Relaxed crystal structures

FeRe2O8 (C2/m), relaxed in r2SCAN+U:
{"group": "C2/m", "cell": {"a": 9.89, "b": 5.799, "c": 6.293, "beta": 90.14}, "sites": [["Fe", "2a", 0, 0, 0], ["Re", "4i", 0.3242, 0, 0.2809], ["O", "4i", 0.1525, 0, 0.2197], ["O", "4i", 0.3432, 0, 0.5509], ["O", "8j", 0.1011, 0.2564, 0.8257]]}

FeRe3O12 (I4132), relaxed in r2SCAN+U:
{"group": "I4_132", "cell": {"a": 16.166}, "sites": [["Fe", "8a", 0.125, 0.125, 0.125], ["Re", "24g", 0.125, 0.1052, 0.3552], ["O", "48i", 0.1255, 0.1244, 0.2479], ["O", "48i", 0.2102, 0.1478, 0.3989]]}

FeRe3O12 (I213), relaxed in r2SCAN+U:
{"group": "I2_13", "cell": {"a": 15.552}, "sites": [["Fe", "8a", 0.1038, 0.1038, 0.1038], ["Re", "24c", 0.1198, 0.1195, 0.3342], ["O", "24c", 0.0828, 0.1333, 0.2277], ["O", "24c", 0.0827, 0.0201, 0.3748], ["O", "24c", 0.2289, 0.1204, 0.3347], ["O", "24c", 0.0838, 0.2005, 0.3971]]}

FeRe2O8 (R-3), relaxed in r2SCAN+U:
{"group": "R-3", "cell": {"a": 33.83, "c": 5.573}, "sites": [["Fe", "18f", 0.5705, -0.001, 0.7515], ["Re", "18f", 0.5082, 0.0614, 0.7543], ["Re", "18f", 0.6458, 0.0683, 0.2428], ["O", "18f", 0.6028, 0.0428, 0.4566], ["O", "18f", 0.6267, 0.0399, 0.971], ["O", "18f", 0.5421, 0.0384, 0.8421], ["O", "18f", 0.6005, 0.9613, 0.6647], ["O", "18f", 0.5132, 0.9572, 0.5328], ["O", "18f", 0.5369, 0.9554, 0.0458], ["O", "18f", 0.54, 0.119, 0.7538], ["O", "18f", 0.6595, 0.1234, 0.2054]]}

FeRe2O8 (C2/m), relaxed in HSE06:
{"group": "C2/m", "cell": {"a": 9.953, "b": 5.801, "c": 6.738, "beta": 89.43}, "sites": [["Fe", "2a", 0, 0, 0], ["Re", "4i", 0.3264, 0, 0.2649], ["O", "4i", 0.1606, 0, 0.1902], ["O", "4i", 0.3335, 0, 0.5161], ["O", "8j", 0.0942, 0.2584, 0.827]]}

FeRe2O8 (P-1), relaxed in r2SCAN+U:
{"group": "P-1", "cell": {"a": 23.798, "b": 19.613, "c": 5.57, "alpha": 95.44, "beta": 87.71, "gamma": 114.35}, "sites": [["Fe", "1a", 0, 0, 0], ["Fe", "2i", 0.2206, 0.1091, 0.5017], ["Fe", "2i", 0.4438, 0.3658, 0.2165], ["Fe", "2i", 0.4455, 0.0799, 0.7879], ["Re", "2i", 0.0743, 0.1272, 0.5307], ["Re", "2i", 0.2846, 0.2447, 0.0278], ["Re", "2i", 0.1453, 0.9796, 0.9656], ["Re", "2i", 0.5895, 0.5328, 0.25], ["Re", "2i", 0.493, 0.2774, 0.6707], ["Re", "2i", 0.4459, 0.8929, 0.7277], ["Re", "2i", 0.3327, 0.0324, 0.2831], ["O", "2i", 0.2373, 0.1831, 0.2292], ["O", "2i", 0.2766, 0.1984, 0.7416], ["O", "2i", 0.146, 0.1316, 0.6128], ["O", "2i", 0.2969, 0.0906, 0.3964], ["O", "2i", 0.1637, 0.0182, 0.2615], ["O", "2i", 0.202, 0.0342, 0.7732], ["O", "2i", 0.0756, 0.2145, 0.5629], ["O", "2i", 0.2636, 0.3171, 0.0185], ["O", "2i", 0.0736, 0.976, 0.8878], ["O", "2i", 0.0586, 0.0916, 0.2313], ["O", "2i", 0.0171, 0.0701, 0.7158], ["O", "2i", 0.1425, 0.8917, 0.9399], ["O", "2i", 0.4871, 0.3391, 0.9057], ["O", "2i", 0.4641, 0.2917, 0.4079], ["O", "2i", 0.5272, 0.4506, 0.3214], ["O", "2i", 0.3618, 0.2794, 0.1146], ["O", "2i", 0.4231, 0.4414, 0.0265], ["O", "2i", 0.4016, 0.395, 0.5276], ["O", "2i", 0.6546, 0.5177, 0.2331], ["O", "2i", 0.5681, 0.2936, 0.6269], ["O", "2i", 0.3861, 0.0329, 0.4879], ["O", "2i", 0.3696, 0.0644, 0.0151], ["O", "2i", 0.4373, 0.974, 0.8444], ["O", "2i", 0.4512, 0.1844, 0.7353], ["O", "2i", 0.5228, 0.0955, 0.561], ["O", "2i", 0.5058, 0.1254, 0.0868], ["O", "2i", 0.3761, 0.8193, 0.7143], ["O", "2i", 0.2788, 0.9435, 0.2264]]}

FeRe2O8 (P21), relaxed in r2SCAN+U:
{"group": "P2_1", "cell": {"a": 9.088, "b": 9.081, "c": 9.123, "beta": 90.14}, "sites": [["Fe", "2a", 0.246, 0, 0.0024], ["Fe", "2a", 0.2533, 0.5054, 0.5039], ["Re", "2a", 0.0792, 0.6771, 0.828], ["Re", "2a", 0.1298, 0.1189, 0.616], ["Re", "2a", 0.367, 0.3829, 0.1181], ["Re", "2a", 0.4264, 0.8296, 0.3266], ["O", "2a", 0.0289, 0.2842, 0.2812], ["O", "2a", 0.0367, 0.0552, 0.0826], ["O", "2a", 0.0537, 0.5814, 0.4253], ["O", "2a", 0.1656, 0.0793, 0.7985], ["O", "2a", 0.1681, 0.3025, 0.5817], ["O", "2a", 0.1688, 0.7942, 0.9505], ["O", "2a", 0.2017, 0.5863, 0.714], ["O", "2a", 0.2401, 0.0121, 0.509], ["O", "2a", 0.26, 0.4952, 0.0127], ["O", "2a", 0.306, 0.9215, 0.211], ["O", "2a", 0.3261, 0.1998, 0.0776], ["O", "2a", 0.3309, 0.4186, 0.3011], ["O", "2a", 0.3335, 0.7137, 0.4455], ["O", "2a", 0.4497, 0.9188, 0.919], ["O", "2a", 0.4581, 0.451, 0.58], ["O", "2a", 0.4648, 0.2214, 0.7802]]}

FeRe2O8 (Pmn21), relaxed in r2SCAN+U:
{"group": "Pmn2_1", "cell": {"a": 5.824, "b": 7.493, "c": 9.008}, "sites": [["Fe", "2a", 0, 0.2547, 0], ["Re", "2a", 0, 0.4449, 0.6131], ["Re", "2a", 0, 0.9355, 0.3096], ["O", "4b", 0.2602, 0.4282, 0.072], ["O", "4b", 0.2543, 0.0778, 0.9179], ["O", "2a", 0, 0.1268, 0.199], ["O", "2a", 0, 0.3886, 0.8009], ["O", "2a", 0, 0.2567, 0.5068], ["O", "2a", 0, 0.7542, 0.1958]]}

FeRe3O12 (Fd-3), relaxed in r2SCAN+U:
{"group": "Fd-3", "origin": 2, "cell": {"a": 18.168}, "sites": [["Fe", "16c", 0, 0, 0], ["Re", "48f", 0.9149, 0.125, 0.125], ["O", "96g", 0.0509, 0.0932, 0.9698], ["O", "96g", 0.0962, 0.1951, 0.8609]]}

FeV3O9 (P63/m), relaxed in r2SCAN+U:
{"group": "P6_3/m", "cell": {"a": 7.454, "c": 9.988}, "sites": [["Fe", "2b", 0, 0, 0], ["V", "6h", 0.2418, 0.3812, 0.25], ["O", "12i", 0.1941, 0.2365, 0.1147], ["O", "6h", 0.4128, 0.9164, 0.25]]}

FeV3O9 (Pnma), relaxed in r2SCAN+U:
{"group": "Pnma", "cell": {"a": 13.317, "b": 7.888, "c": 9.794}, "sites": [["Fe", "4c", 0.1975, 0.25, 0.2504], ["V", "4c", 0.446, 0.25, 0.2149], ["V", "8d", 0.1737, 0.044, 0.5611], ["O", "4c", 0.0543, 0.25, 0.2005], ["O", "4c", 0.1755, 0.25, 0.634], ["O", "4c", 0.3468, 0.25, 0.3162], ["O", "8d", 0.0636, 0.5677, 0.6092], ["O", "8d", 0.1764, 0.071, 0.3935], ["O", "8d", 0.2297, 0.072, 0.1138]]}

FeRe2O8 (C2/m), relaxed in r2SCAN+U:
{"group": "C2/m", "cell": {"a": 26.608, "b": 5.768, "c": 8.171, "beta": 99.2}, "sites": [["Fe", "2d", 0, 0.5, 0.5], ["Fe", "4i", 0.8355, 0, 0.9093], ["Re", "4i", 0.7504, 0, 0.2422], ["Re", "4i", 0.3856, 0, 0.1581], ["Re", "4i", 0.0766, 0, 0.4154], ["O", "8j", 0.8839, 0.2564, 0.0329], ["O", "8j", 0.7879, 0.2555, 0.7951], ["O", "8j", 0.0383, 0.2448, 0.3837], ["O", "4i", 0.8801, 0, 0.7218], ["O", "4i", 0.7952, 0, 0.1093], ["O", "4i", 0.4411, 0, 0.304], ["O", "4i", 0.7802, 0, 0.442], ["O", "4i", 0.3331, 0, 0.2527], ["O", "4i", 0.1075, 0, 0.615]]}

FeV3O9 (C2/c), relaxed in r2SCAN+U:
{"group": "C2/c", "cell": {"a": 14.034, "b": 6.995, "c": 10.031, "beta": 125.89}, "sites": [["Fe", "4c", 0.25, 0.25, 0], ["V", "4e", 0, 0.4788, 0.25], ["V", "8f", 0.1216, 0.1033, 0.1806], ["O", "4a", 0, 0, 0], ["O", "8f", 0.0733, 0.3302, 0.1959], ["O", "8f", 0.0993, 0.3855, 0.9073], ["O", "8f", 0.1625, 0.0313, 0.842], ["O", "8f", 0.2321, 0.1278, 0.1645]]}

FeV3O9 (P6/mcc), relaxed in r2SCAN+U:
{"group": "P6/mcc", "cell": {"a": 10.106, "c": 9.979}, "sites": [["Fe", "4c", "1/3", "2/3", 0.25], ["V", "12l", 0.3951, 0.1355, 0], ["O", "12l", 0.3084, 0.2493, 0], ["O", "24m", 0.5037, 0.1743, 0.1348]]}
